Relaxed structures from a DFT study of an adlayer of CN on Mo(110)

They can include metastable forms and reference structures, such as a clean host or a free molecule. Learned potentials proposed many of the starting structures, and made any amorphous part.

A slab (C4Mo64N4), relaxed in rev-vdW-DF2 with the first 32 atoms held:
72
Lattice="10.9074 0 0 -3.6358 10.2836 0 0 0 22.5" pbc="T T F"
Mo 0 0 6
Mo 2.727 0 6
Mo 5.454 0 6
Mo 8.181 0 6
Mo -0.909 2.571 6
Mo 1.818 2.571 6
Mo 4.545 2.571 6
Mo 7.272 2.571 6
Mo -1.818 5.142 6
Mo 0.909 5.142 6
Mo 3.636 5.142 6
Mo 6.363 5.142 6
Mo -2.727 7.713 6
Mo 0 7.713 6
Mo 2.727 7.713 6
Mo 5.454 7.713 6
Mo 0.909 1.285 8.226
Mo 3.636 1.285 8.226
Mo 6.363 1.285 8.226
Mo 9.089 1.285 8.226
Mo 0 3.856 8.226
Mo 2.727 3.856 8.226
Mo 5.454 3.856 8.226
Mo 8.181 3.856 8.226
Mo -0.909 6.427 8.226
Mo 1.818 6.427 8.226
Mo 4.545 6.427 8.226
Mo 7.272 6.427 8.226
Mo -1.818 8.998 8.226
Mo 0.909 8.998 8.226
Mo 3.636 8.998 8.226
Mo 6.363 8.998 8.226
Mo 1.807 2.551 10.446
Mo 7.261 2.551 10.445
Mo 2.716 7.692 10.446
Mo 8.17 7.692 10.445
Mo 2.724 0.007 10.468
Mo 5.444 0.002 10.495
Mo 8.177 0.007 10.468
Mo 10.898 0.002 10.495
Mo -0.901 2.597 10.458
Mo 4.553 2.597 10.458
Mo -1.821 5.149 10.468
Mo 0.899 5.144 10.495
Mo 3.633 5.149 10.469
Mo 6.353 5.144 10.495
Mo 0.008 7.739 10.458
Mo 5.462 7.739 10.458
Mo 3.67 1.295 12.618
Mo 9.123 1.295 12.618
Mo 2.664 3.85 12.603
Mo 8.118 3.849 12.602
Mo -0.876 6.437 12.618
Mo 4.578 6.436 12.618
Mo -1.882 8.992 12.602
Mo 3.572 8.992 12.602
Mo 0.907 1.358 12.715
Mo 6.36 1.357 12.714
Mo -0.009 3.828 12.677
Mo 5.445 3.827 12.677
Mo 1.815 6.5 12.714
Mo 7.269 6.5 12.715
Mo 0.9 8.97 12.677
Mo 6.354 8.969 12.677
C 2.192 0.371 13.999
C 7.646 0.371 13.999
C 3.1 5.513 13.999
C 8.554 5.513 13.999
N -1.304 4.759 14.051
N 4.15 4.759 14.05
N -0.395 9.901 14.051
N 5.059 9.9 14.05

A slab (C5Mo64N5), relaxed in rev-vdW-DF2 with the first 32 atoms held:
74
Lattice="10.9074 0 0 -3.6358 10.2836 0 0 0 22.5" pbc="T T F"
Mo 0 0 6
Mo 2.727 0 6
Mo 5.454 0 6
Mo 8.181 0 6
Mo -0.909 2.571 6
Mo 1.818 2.571 6
Mo 4.545 2.571 6
Mo 7.272 2.571 6
Mo -1.818 5.142 6
Mo 0.909 5.142 6
Mo 3.636 5.142 6
Mo 6.363 5.142 6
Mo -2.727 7.713 6
Mo 0 7.713 6
Mo 2.727 7.713 6
Mo 5.454 7.713 6
Mo 0.909 1.285 8.226
Mo 3.636 1.285 8.226
Mo 6.363 1.285 8.226
Mo 9.089 1.285 8.226
Mo 0 3.856 8.226
Mo 2.727 3.856 8.226
Mo 5.454 3.856 8.226
Mo 8.181 3.856 8.226
Mo -0.909 6.427 8.226
Mo 1.818 6.427 8.226
Mo 4.545 6.427 8.226
Mo 7.272 6.427 8.226
Mo -1.818 8.998 8.226
Mo 0.909 8.998 8.226
Mo 3.636 8.998 8.226
Mo 6.363 8.998 8.226
Mo 1.816 2.571 10.408
Mo 7.272 2.571 10.412
Mo -1.8 5.17 10.43
Mo 0.004 7.712 10.364
Mo 5.454 7.716 10.415
Mo 1.8 10.255 10.429
Mo 0 0.001 10.492
Mo 2.727 0.005 10.485
Mo 8.184 0.008 10.532
Mo 4.547 2.571 10.524
Mo 9.997 2.571 10.53
Mo 0.909 5.135 10.487
Mo 3.638 5.14 10.486
Mo 6.359 5.135 10.525
Mo -2.728 7.715 10.481
Mo 2.732 7.711 10.484
Mo 0.98 1.334 12.642
Mo 6.406 1.355 12.582
Mo 2.668 3.802 12.634
Mo 8.13 3.792 12.582
Mo -0.883 6.464 12.57
Mo 1.788 6.463 12.639
Mo 4.572 6.495 12.637
Mo 6.346 8.922 12.647
Mo -1.774 8.953 12.634
Mo 0.889 8.958 12.572
Mo 3.632 1.316 12.663
Mo -0.004 3.815 12.674
Mo 7.231 6.428 12.69
Mo 3.684 9.006 12.7
Mo 9.151 1.242 12.915
Mo 5.42 3.886 12.856
N 4.913 0.346 14.013
C 10.523 0.28 14.048
N -1.272 4.804 14.02
C 4.052 4.84 14.024
C 8.582 5.532 13.973
C 2.326 9.895 13.98
C 7.802 2.199 14.106
N 3.006 5.58 14.06
N -2.975 9.826 14.071
N 6.754 2.928 14.159

A slab (C5Mo64N5), relaxed in rev-vdW-DF2 with the first 32 atoms held:
74
Lattice="10.9074 0 0 -3.6358 10.2836 0 0 0 22.5" pbc="T T F"
Mo 0 0 6
Mo 2.727 0 6
Mo 5.454 0 6
Mo 8.181 0 6
Mo -0.909 2.571 6
Mo 1.818 2.571 6
Mo 4.545 2.571 6
Mo 7.272 2.571 6
Mo -1.818 5.142 6
Mo 0.909 5.142 6
Mo 3.636 5.142 6
Mo 6.363 5.142 6
Mo -2.727 7.713 6
Mo 0 7.713 6
Mo 2.727 7.713 6
Mo 5.454 7.713 6
Mo 0.909 1.285 8.226
Mo 3.636 1.285 8.226
Mo 6.363 1.285 8.226
Mo 9.089 1.285 8.226
Mo 0 3.856 8.226
Mo 2.727 3.856 8.226
Mo 5.454 3.856 8.226
Mo 8.181 3.856 8.226
Mo -0.909 6.427 8.226
Mo 1.818 6.427 8.226
Mo 4.545 6.427 8.226
Mo 7.272 6.427 8.226
Mo -1.818 8.998 8.226
Mo 0.909 8.998 8.226
Mo 3.636 8.998 8.226
Mo 6.363 8.998 8.226
Mo -0.907 2.569 10.412
Mo 4.543 2.57 10.411
Mo 0.926 5.171 10.43
Mo -2.726 7.715 10.411
Mo 2.729 7.711 10.364
Mo 4.522 10.258 10.43
Mo -0.002 0.004 10.53
Mo 2.725 0.002 10.493
Mo 5.451 0.003 10.483
Mo 1.815 2.572 10.53
Mo 7.276 2.577 10.525
Mo 3.635 5.137 10.485
Mo 6.365 5.141 10.485
Mo 9.084 5.136 10.525
Mo -0.004 7.715 10.484
Mo 5.458 7.715 10.485
Mo 3.697 1.334 12.646
Mo 9.128 1.357 12.583
Mo -0.054 3.796 12.583
Mo 5.39 3.809 12.633
Mo 1.841 6.464 12.571
Mo 4.511 6.451 12.638
Mo 7.295 6.503 12.633
Mo -1.844 8.924 12.646
Mo 0.963 8.96 12.634
Mo 3.608 8.964 12.571
Mo 6.341 1.328 12.692
Mo 2.715 3.819 12.671
Mo -0.957 6.434 12.692
Mo 6.394 9.021 12.671
Mo 0.969 1.242 12.915
Mo 8.146 3.881 12.857
C 7.637 0.354 13.973
N 1.446 4.807 14.021
C 6.78 4.846 14.017
C 0.393 5.537 13.973
N 5.04 9.889 14.021
C 2.336 0.277 14.052
C -0.383 2.198 14.102
N 5.733 5.587 14.064
N -0.255 9.822 14.065
N 9.483 2.935 14.167

A slab (C5Mo64N5), relaxed in rev-vdW-DF2 with the first 32 atoms held:
74
Lattice="10.9074 0 0 -3.6358 10.2836 0 0 0 22.5" pbc="T T F"
Mo 0 0 6
Mo 2.727 0 6
Mo 5.454 0 6
Mo 8.181 0 6
Mo -0.909 2.571 6
Mo 1.818 2.571 6
Mo 4.545 2.571 6
Mo 7.272 2.571 6
Mo -1.818 5.142 6
Mo 0.909 5.142 6
Mo 3.636 5.142 6
Mo 6.363 5.142 6
Mo -2.727 7.713 6
Mo 0 7.713 6
Mo 2.727 7.713 6
Mo 5.454 7.713 6
Mo 0.909 1.285 8.226
Mo 3.636 1.285 8.226
Mo 6.363 1.285 8.226
Mo 9.089 1.285 8.226
Mo 0 3.856 8.226
Mo 2.727 3.856 8.226
Mo 5.454 3.856 8.226
Mo 8.181 3.856 8.226
Mo -0.909 6.427 8.226
Mo 1.818 6.427 8.226
Mo 4.545 6.427 8.226
Mo 7.272 6.427 8.226
Mo -1.818 8.998 8.226
Mo 0.909 8.998 8.226
Mo 3.636 8.998 8.226
Mo 6.363 8.998 8.226
Mo -0.909 2.571 10.411
Mo 4.546 2.571 10.411
Mo 0.925 5.171 10.429
Mo -2.727 7.711 10.411
Mo 2.723 7.715 10.364
Mo 4.522 10.259 10.429
Mo 2.723 0.003 10.488
Mo 5.449 0.006 10.486
Mo 10.905 0.004 10.523
Mo 1.813 2.572 10.523
Mo 7.275 2.577 10.533
Mo 3.634 5.14 10.483
Mo 6.362 5.142 10.489
Mo 9.084 5.137 10.533
Mo -0.008 7.715 10.486
Mo 5.455 7.715 10.483
Mo 3.684 1.342 12.637
Mo 9.134 1.352 12.583
Mo -0.048 3.792 12.583
Mo 5.376 3.816 12.641
Mo 1.835 6.47 12.571
Mo 4.498 6.46 12.633
Mo 7.283 6.514 12.642
Mo -1.856 8.933 12.637
Mo 0.949 8.97 12.639
Mo 3.601 8.967 12.571
Mo 6.344 1.338 12.702
Mo 2.721 3.831 12.661
Mo -0.965 6.427 12.702
Mo 6.384 9.012 12.661
Mo 0.943 1.261 12.856
Mo 8.117 3.902 12.913
C 2.303 0.3 14.027
C 7.635 0.354 13.979
N 1.441 4.801 14.014
C 6.746 4.87 14.042
C 0.393 5.538 13.979
N 5.043 9.895 14.014
C 9.464 2.948 14.111
N 5.701 5.609 14.076
N -0.287 9.843 14.053
N -0.401 2.211 14.153

A slab (C5Mo64N5), relaxed in rev-vdW-DF2 with the first 32 atoms held:
74
Lattice="10.9074 0 0 -3.6358 10.2836 0 0 0 22.5" pbc="T T F"
Mo 0 0 6
Mo 2.727 0 6
Mo 5.454 0 6
Mo 8.181 0 6
Mo -0.909 2.571 6
Mo 1.818 2.571 6
Mo 4.545 2.571 6
Mo 7.272 2.571 6
Mo -1.818 5.142 6
Mo 0.909 5.142 6
Mo 3.636 5.142 6
Mo 6.363 5.142 6
Mo -2.727 7.713 6
Mo 0 7.713 6
Mo 2.727 7.713 6
Mo 5.454 7.713 6
Mo 0.909 1.285 8.226
Mo 3.636 1.285 8.226
Mo 6.363 1.285 8.226
Mo 9.089 1.285 8.226
Mo 0 3.856 8.226
Mo 2.727 3.856 8.226
Mo 5.454 3.856 8.226
Mo 8.181 3.856 8.226
Mo -0.909 6.427 8.226
Mo 1.818 6.427 8.226
Mo 4.545 6.427 8.226
Mo 7.272 6.427 8.226
Mo -1.818 8.998 8.226
Mo 0.909 8.998 8.226
Mo 3.636 8.998 8.226
Mo 6.363 8.998 8.226
Mo -0.908 2.57 10.406
Mo 4.546 2.573 10.411
Mo 0.926 5.172 10.427
Mo 2.725 7.714 10.371
Mo 8.179 7.711 10.411
Mo 4.522 10.257 10.427
Mo 2.719 0.005 10.488
Mo 5.446 0.01 10.485
Mo 10.904 0.006 10.521
Mo 1.811 2.572 10.521
Mo 7.272 2.581 10.534
Mo 3.63 5.137 10.481
Mo 6.36 5.144 10.493
Mo 9.081 5.138 10.534
Mo -0.012 7.716 10.485
Mo 5.456 7.72 10.481
Mo 3.679 1.347 12.634
Mo 9.129 1.353 12.575
Mo -0.05 3.797 12.575
Mo 1.822 6.476 12.573
Mo -1.863 8.937 12.634
Mo 0.938 8.978 12.639
Mo 3.591 8.978 12.573
Mo 6.337 1.324 12.703
Mo 2.735 3.843 12.663
Mo 5.374 3.826 12.653
Mo -0.954 6.439 12.702
Mo 4.48 6.473 12.656
Mo 7.274 6.513 12.653
Mo 6.378 8.995 12.663
Mo 0.934 1.268 12.857
Mo 8.111 3.906 12.852
C 2.293 0.306 14.025
C 7.635 0.361 13.983
N 1.435 4.799 14.007
C 0.386 5.536 13.983
C 5.721 5.595 14.009
N 5.044 9.902 14.007
N -0.422 2.228 14.142
C 9.442 2.966 14.091
N 6.764 4.857 14.099
N -0.296 9.85 14.057

A slab (C6Mo64N6), relaxed in rev-vdW-DF2 with the first 32 atoms held:
76
Lattice="10.9074 0 0 -3.6358 10.2836 0 0 0 22.5" pbc="T T F"
Mo 0 0 6
Mo 2.727 0 6
Mo 5.454 0 6
Mo 8.181 0 6
Mo -0.909 2.571 6
Mo 1.818 2.571 6
Mo 4.545 2.571 6
Mo 7.272 2.571 6
Mo -1.818 5.142 6
Mo 0.909 5.142 6
Mo 3.636 5.142 6
Mo 6.363 5.142 6
Mo -2.727 7.713 6
Mo 0 7.713 6
Mo 2.727 7.713 6
Mo 5.454 7.713 6
Mo 0.909 1.285 8.226
Mo 3.636 1.285 8.226
Mo 6.363 1.285 8.226
Mo 9.089 1.285 8.226
Mo 0 3.856 8.226
Mo 2.727 3.856 8.226
Mo 5.454 3.856 8.226
Mo 8.181 3.856 8.226
Mo -0.909 6.427 8.226
Mo 1.818 6.427 8.226
Mo 4.545 6.427 8.226
Mo 7.272 6.427 8.226
Mo -1.818 8.998 8.226
Mo 0.909 8.998 8.226
Mo 3.636 8.998 8.226
Mo 6.363 8.998 8.226
Mo 0.015 0.031 10.447
Mo 1.82 2.57 10.371
Mo 7.275 2.573 10.423
Mo 3.621 5.111 10.439
Mo -1.803 5.173 10.446
Mo 0.002 7.712 10.372
Mo 5.457 7.714 10.421
Mo 1.804 10.253 10.439
Mo 2.728 0 10.476
Mo 4.558 2.567 10.509
Mo 9.994 2.575 10.508
Mo 0.91 5.141 10.476
Mo 2.74 7.708 10.509
Mo 8.176 7.717 10.508
Mo 8.179 0 10.569
Mo 6.363 5.142 10.568
Mo 0.959 1.311 12.591
Mo 3.604 1.322 12.638
Mo 6.391 1.343 12.604
Mo 0.037 3.804 12.641
Mo 2.692 3.822 12.583
Mo 8.162 3.793 12.603
Mo -0.859 6.453 12.591
Mo 1.787 6.464 12.638
Mo 4.573 6.484 12.602
Mo -1.782 8.945 12.641
Mo 6.346 8.936 12.602
Mo 0.875 8.964 12.582
Mo 5.437 3.87 12.836
Mo 3.618 9.011 12.838
Mo 9.143 1.268 12.881
Mo 7.326 6.41 12.882
C 10.521 0.317 14.034
N 4.826 0.393 14.037
C 4.053 4.8 14.019
N 3.01 5.534 14.037
C 8.704 5.459 14.034
C 2.234 9.942 14.021
C 7.803 2.199 14.113
N -1.153 4.735 14.057
C 5.986 7.341 14.113
N -2.973 9.877 14.057
N 6.751 2.917 14.17
N 4.933 8.058 14.169

A slab (C6Mo64N6), relaxed in rev-vdW-DF2 with the first 32 atoms held:
76
Lattice="10.9074 0 0 -3.6358 10.2836 0 0 0 22.5" pbc="T T F"
Mo 0 0 6
Mo 2.727 0 6
Mo 5.454 0 6
Mo 8.181 0 6
Mo -0.909 2.571 6
Mo 1.818 2.571 6
Mo 4.545 2.571 6
Mo 7.272 2.571 6
Mo -1.818 5.142 6
Mo 0.909 5.142 6
Mo 3.636 5.142 6
Mo 6.363 5.142 6
Mo -2.727 7.713 6
Mo 0 7.713 6
Mo 2.727 7.713 6
Mo 5.454 7.713 6
Mo 0.909 1.285 8.226
Mo 3.636 1.285 8.226
Mo 6.363 1.285 8.226
Mo 9.089 1.285 8.226
Mo 0 3.856 8.226
Mo 2.727 3.856 8.226
Mo 5.454 3.856 8.226
Mo 8.181 3.856 8.226
Mo -0.909 6.427 8.226
Mo 1.818 6.427 8.226
Mo 4.545 6.427 8.226
Mo 7.272 6.427 8.226
Mo -1.818 8.998 8.226
Mo 0.909 8.998 8.226
Mo 3.636 8.998 8.226
Mo 6.363 8.998 8.226
Mo -0.904 2.568 10.422
Mo 4.542 2.572 10.417
Mo 0.929 5.171 10.445
Mo 6.387 5.165 10.44
Mo -2.728 7.715 10.375
Mo 2.729 7.711 10.37
Mo -0.933 10.257 10.443
Mo 4.517 10.262 10.444
Mo 5.447 0.011 10.508
Mo 10.897 0.008 10.509
Mo 3.638 5.136 10.513
Mo 9.091 5.127 10.508
Mo 0.002 7.716 10.474
Mo 5.45 7.713 10.477
Mo 1.817 2.575 10.572
Mo 7.271 2.572 10.562
Mo 3.686 1.321 12.601
Mo 9.128 1.338 12.602
Mo -0.056 3.827 12.614
Mo 5.403 3.813 12.593
Mo 4.502 6.446 12.646
Mo 1.821 6.476 12.597
Mo 7.276 6.475 12.583
Mo -1.837 8.957 12.592
Mo 0.961 8.958 12.637
Mo 3.612 8.951 12.584
Mo 6.407 8.996 12.644
Mo -0.981 6.467 12.656
Mo 6.37 1.276 12.833
Mo 2.674 3.896 12.835
Mo 8.172 3.881 12.837
Mo 0.941 1.246 12.885
C 2.294 0.265 14.045
C 7.713 0.286 14.012
C 6.813 4.858 14.012
C 0.302 5.614 13.999
N 5.779 5.606 14.047
N -0.302 9.813 14.043
N 5.112 9.822 14.042
C -0.387 2.199 14.11
C 4 2.962 14.095
N 1.345 4.886 14.094
N 5.03 2.212 14.164
N 9.487 2.942 14.184

A slab (C6Mo64N6), relaxed in rev-vdW-DF2 with the first 32 atoms held:
76
Lattice="10.9074 0 0 -3.6358 10.2836 0 0 0 22.5" pbc="T T F"
Mo 0 0 6
Mo 2.727 0 6
Mo 5.454 0 6
Mo 8.181 0 6
Mo -0.909 2.571 6
Mo 1.818 2.571 6
Mo 4.545 2.571 6
Mo 7.272 2.571 6
Mo -1.818 5.142 6
Mo 0.909 5.142 6
Mo 3.636 5.142 6
Mo 6.363 5.142 6
Mo -2.727 7.713 6
Mo 0 7.713 6
Mo 2.727 7.713 6
Mo 5.454 7.713 6
Mo 0.909 1.285 8.226
Mo 3.636 1.285 8.226
Mo 6.363 1.285 8.226
Mo 9.089 1.285 8.226
Mo 0 3.856 8.226
Mo 2.727 3.856 8.226
Mo 5.454 3.856 8.226
Mo 8.181 3.856 8.226
Mo -0.909 6.427 8.226
Mo 1.818 6.427 8.226
Mo 4.545 6.427 8.226
Mo 7.272 6.427 8.226
Mo -1.818 8.998 8.226
Mo 0.909 8.998 8.226
Mo 3.636 8.998 8.226
Mo 6.363 8.998 8.226
Mo 2.741 0.032 10.443
Mo -0.91 2.573 10.421
Mo 4.55 2.568 10.376
Mo 6.347 5.11 10.441
Mo 0.921 5.174 10.444
Mo -2.724 7.711 10.416
Mo 2.722 7.715 10.371
Mo 4.526 10.256 10.443
Mo 1.806 2.576 10.504
Mo 7.285 2.571 10.515
Mo 3.634 5.145 10.473
Mo -0.012 7.717 10.513
Mo 5.463 7.714 10.505
Mo 1.814 10.282 10.478
Mo 10.902 0 10.554
Mo 9.087 5.144 10.581
Mo 3.666 1.321 12.587
Mo 9.114 1.336 12.612
Mo -0.019 3.795 12.606
Mo 2.759 3.819 12.63
Mo 5.403 3.838 12.59
Mo 1.858 6.461 12.591
Mo 4.495 6.459 12.63
Mo 7.276 6.503 12.602
Mo -1.858 8.945 12.596
Mo 0.947 8.96 12.65
Mo 3.596 8.975 12.588
Mo 6.317 1.34 12.674
Mo 0.938 1.286 12.823
Mo 6.33 9.015 12.769
Mo 8.132 3.875 12.894
Mo -0.875 6.409 12.894
C 2.301 0.337 14.016
C 7.56 0.393 13.998
N 1.555 4.735 14.05
C 6.749 4.828 14.037
C 0.512 5.47 14.041
N -0.286 9.893 14.035
C 9.474 2.94 14.12
N 5.706 5.561 14.051
C -2.222 7.36 14.11
N 4.966 9.942 14.074
N -0.39 2.212 14.167
N 7.635 8.08 14.168

A slab (C6Mo64N6), relaxed in rev-vdW-DF2 with the first 32 atoms held:
76
Lattice="10.9074 0 0 -3.6358 10.2836 0 0 0 22.5" pbc="T T F"
Mo 0 0 6
Mo 2.727 0 6
Mo 5.454 0 6
Mo 8.181 0 6
Mo -0.909 2.571 6
Mo 1.818 2.571 6
Mo 4.545 2.571 6
Mo 7.272 2.571 6
Mo -1.818 5.142 6
Mo 0.909 5.142 6
Mo 3.636 5.142 6
Mo 6.363 5.142 6
Mo -2.727 7.713 6
Mo 0 7.713 6
Mo 2.727 7.713 6
Mo 5.454 7.713 6
Mo 0.909 1.285 8.226
Mo 3.636 1.285 8.226
Mo 6.363 1.285 8.226
Mo 9.089 1.285 8.226
Mo 0 3.856 8.226
Mo 2.727 3.856 8.226
Mo 5.454 3.856 8.226
Mo 8.181 3.856 8.226
Mo -0.909 6.427 8.226
Mo 1.818 6.427 8.226
Mo 4.545 6.427 8.226
Mo 7.272 6.427 8.226
Mo -1.818 8.998 8.226
Mo 0.909 8.998 8.226
Mo 3.636 8.998 8.226
Mo 6.363 8.998 8.226
Mo -0.908 2.573 10.421
Mo 4.545 2.575 10.418
Mo 0.929 5.17 10.446
Mo 6.387 5.167 10.444
Mo -2.727 7.714 10.375
Mo 2.724 7.715 10.371
Mo -0.934 10.259 10.438
Mo 4.519 10.262 10.441
Mo 5.445 0.013 10.51
Mo 10.897 0.012 10.507
Mo 3.637 5.138 10.51
Mo 9.091 5.131 10.511
Mo -0.001 7.718 10.476
Mo 5.448 7.713 10.475
Mo 1.817 2.575 10.566
Mo 7.27 2.571 10.571
Mo 3.675 1.33 12.596
Mo 9.13 1.335 12.603
Mo -0.052 3.827 12.615
Mo 5.392 3.821 12.598
Mo 1.816 6.48 12.596
Mo 4.491 6.454 12.639
Mo 7.268 6.486 12.59
Mo -1.845 8.964 12.586
Mo 0.95 8.966 12.643
Mo 3.606 8.953 12.584
Mo 6.398 8.987 12.635
Mo -0.987 6.461 12.664
Mo 0.922 1.265 12.832
Mo 6.374 1.282 12.841
Mo 2.68 3.906 12.828
Mo 8.149 3.904 12.886
C 2.265 0.287 14.025
C 7.71 0.284 14.019
C 6.784 4.881 14.031
C 0.301 5.615 14.005
N -0.329 9.834 14.032
N 5.115 9.829 14.036
C 9.468 2.945 14.123
C 3.993 2.963 14.098
N 1.34 4.879 14.088
N 5.752 5.629 14.057
N -0.404 2.202 14.162
N 5.023 2.213 14.16

A slab (C7Mo64N7), relaxed in rev-vdW-DF2 with the first 32 atoms held:
78
Lattice="10.9074 0 0 -3.6358 10.2836 0 0 0 22.5" pbc="T T F"
Mo 0 0 6
Mo 2.727 0 6
Mo 5.454 0 6
Mo 8.181 0 6
Mo -0.909 2.571 6
Mo 1.818 2.571 6
Mo 4.545 2.571 6
Mo 7.272 2.571 6
Mo -1.818 5.142 6
Mo 0.909 5.142 6
Mo 3.636 5.142 6
Mo 6.363 5.142 6
Mo -2.727 7.713 6
Mo 0 7.713 6
Mo 2.727 7.713 6
Mo 5.454 7.713 6
Mo 0.909 1.285 8.226
Mo 3.636 1.285 8.226
Mo 6.363 1.285 8.226
Mo 9.089 1.285 8.226
Mo 0 3.856 8.226
Mo 2.727 3.856 8.226
Mo 5.454 3.856 8.226
Mo 8.181 3.856 8.226
Mo -0.909 6.427 8.226
Mo 1.818 6.427 8.226
Mo 4.545 6.427 8.226
Mo 7.272 6.427 8.226
Mo -1.818 8.998 8.226
Mo 0.909 8.998 8.226
Mo 3.636 8.998 8.226
Mo 6.363 8.998 8.226
Mo 10.904 0.001 10.399
Mo 1.822 2.567 10.394
Mo 7.273 2.57 10.423
Mo 3.64 5.142 10.388
Mo -1.8 5.168 10.446
Mo 0.002 7.712 10.374
Mo 5.458 7.712 10.402
Mo 1.799 10.258 10.446
Mo 2.723 0.001 10.503
Mo 8.176 0.005 10.546
Mo -0.911 2.574 10.536
Mo 4.555 2.57 10.549
Mo 0.916 5.133 10.498
Mo -2.725 7.719 10.502
Mo 2.735 7.706 10.499
Mo 6.368 5.131 10.552
Mo 0.923 1.277 12.572
Mo 6.398 1.323 12.628
Mo 8.174 3.804 12.624
Mo 2.725 3.859 12.567
Mo 4.553 6.431 12.576
Mo -0.86 6.457 12.606
Mo 1.779 6.474 12.645
Mo 0.889 8.95 12.606
Mo 6.378 8.984 12.579
Mo 0.001 3.849 12.725
Mo -1.766 8.945 12.656
Mo 3.652 1.256 12.781
Mo 5.458 3.87 12.837
Mo 7.314 6.425 12.828
Mo 3.641 8.988 12.778
Mo 9.114 1.257 12.87
C 10.49 0.298 14.049
C 2.348 2.198 14.031
C 4.084 4.823 14.043
C 8.64 5.512 14.045
N 3.04 5.558 14.038
C 2.327 9.874 14.038
N 4.931 0.322 14.105
C 7.804 2.199 14.126
N 1.323 2.949 14.085
N -1.229 4.789 14.117
C 5.986 7.34 14.05
N 4.936 8.051 14.104
N -3.009 9.849 14.064
N 6.761 2.925 14.18

A slab (C7Mo64N7), relaxed in rev-vdW-DF2 with the first 32 atoms held:
78
Lattice="10.9074 0 0 -3.6358 10.2836 0 0 0 22.5" pbc="T T F"
Mo 0 0 6
Mo 2.727 0 6
Mo 5.454 0 6
Mo 8.181 0 6
Mo -0.909 2.571 6
Mo 1.818 2.571 6
Mo 4.545 2.571 6
Mo 7.272 2.571 6
Mo -1.818 5.142 6
Mo 0.909 5.142 6
Mo 3.636 5.142 6
Mo 6.363 5.142 6
Mo -2.727 7.713 6
Mo 0 7.713 6
Mo 2.727 7.713 6
Mo 5.454 7.713 6
Mo 0.909 1.285 8.226
Mo 3.636 1.285 8.226
Mo 6.363 1.285 8.226
Mo 9.089 1.285 8.226
Mo 0 3.856 8.226
Mo 2.727 3.856 8.226
Mo 5.454 3.856 8.226
Mo 8.181 3.856 8.226
Mo -0.909 6.427 8.226
Mo 1.818 6.427 8.226
Mo 4.545 6.427 8.226
Mo 7.272 6.427 8.226
Mo -1.818 8.998 8.226
Mo 0.909 8.998 8.226
Mo 3.636 8.998 8.226
Mo 6.363 8.998 8.226
Mo 10.903 0.003 10.402
Mo 1.822 2.565 10.397
Mo 7.273 2.57 10.421
Mo 3.636 5.141 10.389
Mo -1.805 5.171 10.444
Mo 0.001 7.713 10.375
Mo 5.461 7.711 10.396
Mo 1.795 10.261 10.445
Mo 2.717 0.003 10.502
Mo 8.172 0.002 10.538
Mo 4.553 2.579 10.55
Mo 9.994 2.578 10.538
Mo 0.91 5.132 10.499
Mo 6.359 5.131 10.55
Mo 2.737 7.714 10.499
Mo 8.175 7.721 10.502
Mo 0.916 1.297 12.578
Mo 6.389 1.324 12.623
Mo 8.153 3.818 12.623
Mo 2.714 3.868 12.582
Mo 4.53 6.436 12.582
Mo -0.883 6.463 12.608
Mo 0.885 8.963 12.607
Mo 6.355 8.989 12.578
Mo -0.003 3.866 12.731
Mo 1.751 6.475 12.666
Mo -1.764 8.96 12.655
Mo 3.626 8.998 12.731
Mo 3.635 1.258 12.83
Mo 5.433 3.872 12.794
Mo 7.297 6.438 12.828
Mo 9.107 1.273 12.861
C 10.473 0.308 14.043
C 2.326 2.219 14.048
C 8.617 5.521 14.049
C 3.024 5.575 14.011
C 5.956 7.352 14.047
N -3.029 9.855 14.05
C 4.939 0.318 14.051
C 7.781 2.211 14.113
N 1.298 2.963 14.11
N -1.254 4.795 14.114
N 4.066 4.838 14.092
N 4.912 8.072 14.11
N 2.333 9.867 14.116
N 6.743 2.946 14.174

A slab (C7Mo64N7), relaxed in rev-vdW-DF2 with the first 32 atoms held:
78
Lattice="10.9074 0 0 -3.6358 10.2836 0 0 0 22.5" pbc="T T F"
Mo 0 0 6
Mo 2.727 0 6
Mo 5.454 0 6
Mo 8.181 0 6
Mo -0.909 2.571 6
Mo 1.818 2.571 6
Mo 4.545 2.571 6
Mo 7.272 2.571 6
Mo -1.818 5.142 6
Mo 0.909 5.142 6
Mo 3.636 5.142 6
Mo 6.363 5.142 6
Mo -2.727 7.713 6
Mo 0 7.713 6
Mo 2.727 7.713 6
Mo 5.454 7.713 6
Mo 0.909 1.285 8.226
Mo 3.636 1.285 8.226
Mo 6.363 1.285 8.226
Mo 9.089 1.285 8.226
Mo 0 3.856 8.226
Mo 2.727 3.856 8.226
Mo 5.454 3.856 8.226
Mo 8.181 3.856 8.226
Mo -0.909 6.427 8.226
Mo 1.818 6.427 8.226
Mo 4.545 6.427 8.226
Mo 7.272 6.427 8.226
Mo -1.818 8.998 8.226
Mo 0.909 8.998 8.226
Mo 3.636 8.998 8.226
Mo 6.363 8.998 8.226
Mo 10.905 0.001 10.396
Mo 1.817 2.569 10.395
Mo 7.272 2.567 10.423
Mo 3.641 5.142 10.392
Mo -1.801 5.168 10.442
Mo 0.003 7.712 10.374
Mo 5.454 7.713 10.403
Mo 1.799 10.258 10.448
Mo 2.722 0.003 10.501
Mo 4.552 2.571 10.545
Mo 9.994 2.575 10.539
Mo 0.915 5.135 10.501
Mo 6.37 5.133 10.543
Mo -2.73 7.718 10.499
Mo 2.73 7.705 10.502
Mo 8.177 0.007 10.555
Mo 0.916 1.281 12.569
Mo 6.385 1.33 12.632
Mo 8.162 3.81 12.62
Mo 2.721 3.867 12.569
Mo 4.55 6.43 12.573
Mo -0.871 6.465 12.6
Mo -1.762 8.953 12.648
Mo 0.879 8.957 12.612
Mo 6.378 8.984 12.581
Mo -0.01 3.859 12.732
Mo 1.782 6.482 12.654
Mo 3.64 1.265 12.774
Mo 5.453 3.866 12.83
Mo 7.287 6.433 12.78
Mo 3.616 8.996 12.826
Mo 9.107 1.253 12.877
C 2.336 2.205 14.03
C 4.086 4.827 14.038
C 8.609 5.531 14.026
N 3.034 5.552 14.046
C 4.939 8.068 14.048
N 4.903 0.341 14.118
C 10.49 0.303 14.055
C 7.798 2.205 14.124
N 1.312 2.955 14.082
N -1.26 4.807 14.103
N 5.987 7.355 14.107
N -3.016 9.844 14.056
C 2.298 9.894 14.056
N 6.756 2.933 14.184
